Relaxed structures: Co(0001) on LaOBr(001) (matlockite structure)

The metal film is strained to fit the substrate, and the learned potential PET-MAD placed it. DFT then relaxed the substrate's upper half and the film's two nearest planes, with the rest of the film rigid.

The strained film alone (60 Co atoms), relaxed in r2SCAN+rVV10:
60
Lattice="4.1434 8.2869 0 -8.2869 4.1434 0 0 0 31.9873" pbc="T T F"
Co -0.054 2.75 20.896
Co -2.538 3.307 20.89
Co -5.024 3.85 20.889
Co -7.517 4.414 20.888
Co 1.601 4.693 20.891
Co -0.871 5.226 20.893
Co -3.374 5.794 20.894
Co -5.849 6.336 20.891
Co 3.263 6.608 20.896
Co 0.77 7.169 20.896
Co -1.707 7.725 20.889
Co -4.197 8.268 20.887
Co 2.44 9.1 20.89
Co -0.059 9.649 20.894
Co -2.534 10.202 20.892
Co -0.249 1.302 22.76
Co -2.739 1.855 22.756
Co 1.405 3.234 22.757
Co -1.08 3.787 22.761
Co -3.57 4.341 22.758
Co -6.054 4.889 22.758
Co 0.574 5.726 22.762
Co -1.908 6.268 22.756
Co -4.394 6.828 22.761
Co 2.235 7.651 22.759
Co -0.249 8.21 22.76
Co -2.743 8.758 22.759
Co -5.218 9.309 22.759
Co -1.077 10.691 22.759
Co -3.566 11.25 22.757
Co -0.109 2.73 24.746
Co -2.595 3.282 24.746
Co -5.081 3.834 24.746
Co -7.567 4.387 24.746
Co 1.548 4.663 24.746
Co -0.938 5.216 24.746
Co -3.424 5.768 24.746
Co -5.91 6.32 24.746
Co 3.205 6.597 24.746
Co 0.719 7.149 24.746
Co -1.767 7.702 24.746
Co -4.253 8.254 24.746
Co 2.377 9.083 24.746
Co -0.109 9.635 24.746
Co -2.595 10.188 24.746
Co -0.385 1.256 26.75
Co -2.871 1.809 26.75
Co 1.272 3.19 26.75
Co -1.214 3.742 26.75
Co -3.7 4.295 26.75
Co -6.186 4.847 26.75
Co 0.443 5.676 26.75
Co -2.043 6.228 26.75
Co -4.529 6.781 26.75
Co 2.101 7.61 26.75
Co -0.385 8.162 26.75
Co -2.872 8.714 26.75
Co -5.357 9.267 26.75
Co -1.214 10.648 26.75
Co -3.7 11.2 26.75

The substrate's slab alone (20 Br, 20 La and 20 O atoms), relaxed in r2SCAN+rVV10:
60
Lattice="4.1434 8.2869 0 -8.2869 4.1434 0 0 0 31.9873" pbc="T T F"
Br -6.217 4.141 5.5
Br -2.073 4.141 5.5
Br 2.07 4.141 5.5
Br -2.073 8.285 5.5
Br 2.07 8.285 5.5
La -0.002 2.07 7.087
La -4.145 6.213 7.087
La -0.002 6.213 7.087
La -4.145 10.357 7.087
La -0.002 10.357 7.087
O -2.074 2.07 8.278
O -4.146 4.142 8.278
O -0.002 4.142 8.278
O -6.217 6.213 8.278
O -2.074 6.213 8.278
O 2.07 6.213 8.278
O -4.146 8.285 8.278
O -0.002 8.285 8.278
O 4.141 8.285 8.278
O -2.074 10.357 8.278
La -6.217 4.142 9.472
La -2.074 4.142 9.472
La 2.07 4.142 9.472
La -2.073 8.285 9.472
La 2.07 8.285 9.472
Br -4.143 2.072 10.97
Br 0 2.072 10.97
Br -4.143 6.215 10.97
Br 0 6.215 10.97
Br -4.143 10.359 10.97
Br -6.215 4.143 13.006
Br -2.072 4.143 13.006
Br 2.072 4.143 13.006
Br -2.072 8.287 13.006
Br 2.072 8.287 13.006
La -0.002 2.07 14.503
La -4.145 6.213 14.503
La -0.002 6.213 14.503
La -4.145 10.357 14.503
La -0.002 10.357 14.503
O -2.074 2.07 15.696
O -4.146 4.141 15.696
O -0.003 4.141 15.696
O -6.218 6.213 15.696
O -2.074 6.213 15.696
O 2.069 6.213 15.696
O -4.146 8.285 15.696
O -0.002 8.285 15.696
O 4.141 8.285 15.696
O -2.074 10.357 15.696
La -6.218 4.141 16.887
La -2.074 4.141 16.887
La 2.069 4.141 16.887
La -2.074 8.285 16.887
La 2.069 8.285 16.887
Br -0.002 2.07 18.474
Br -4.146 6.213 18.474
Br -0.002 6.213 18.474
Br -4.146 10.356 18.474
Br -0.002 10.356 18.474

The strained film alone (60 Co atoms), relaxed in r2SCAN+rVV10:
60
Lattice="4.1434 8.2869 0 -8.2869 4.1434 0 0 0 31.9873" pbc="T T F"
Co -0.089 2.729 20.835
Co -2.575 3.281 20.835
Co -5.061 3.834 20.835
Co -7.547 4.386 20.835
Co 1.568 4.662 20.835
Co -0.918 5.215 20.835
Co -3.404 5.767 20.835
Co -5.89 6.32 20.835
Co 3.225 6.596 20.835
Co 0.74 7.148 20.835
Co -1.747 7.701 20.835
Co -4.233 8.253 20.835
Co 2.397 9.082 20.835
Co -0.089 9.634 20.835
Co -2.575 10.187 20.835
Co -0.308 1.275 22.707
Co -2.794 1.827 22.707
Co 1.35 3.208 22.707
Co -1.136 3.761 22.707
Co -3.622 4.313 22.707
Co -6.108 4.866 22.707
Co 0.521 5.694 22.707
Co -1.965 6.247 22.707
Co -4.451 6.799 22.707
Co 2.178 7.628 22.707
Co -0.308 8.18 22.707
Co -2.794 8.733 22.707
Co -5.28 9.285 22.707
Co -1.136 10.666 22.707
Co -3.622 11.219 22.707
Co -0.077 2.73 24.683
Co -2.563 3.283 24.683
Co -5.049 3.835 24.683
Co -7.535 4.388 24.683
Co 1.58 4.664 24.683
Co -0.906 5.216 24.683
Co -3.392 5.769 24.683
Co -5.878 6.321 24.683
Co 3.237 6.597 24.683
Co 0.751 7.15 24.683
Co -1.735 7.702 24.683
Co -4.221 8.255 24.683
Co 2.409 9.083 24.683
Co -0.077 9.636 24.683
Co -2.563 10.188 24.683
Co -0.353 1.257 26.687
Co -2.84 1.809 26.687
Co 1.304 3.191 26.687
Co -1.182 3.743 26.687
Co -3.668 4.295 26.687
Co -6.154 4.848 26.687
Co 0.475 5.677 26.687
Co -2.011 6.229 26.687
Co -4.497 6.781 26.687
Co 2.133 7.61 26.687
Co -0.354 8.163 26.687
Co -2.839 8.715 26.687
Co -5.326 9.268 26.687
Co -1.182 10.649 26.687
Co -3.668 11.201 26.687
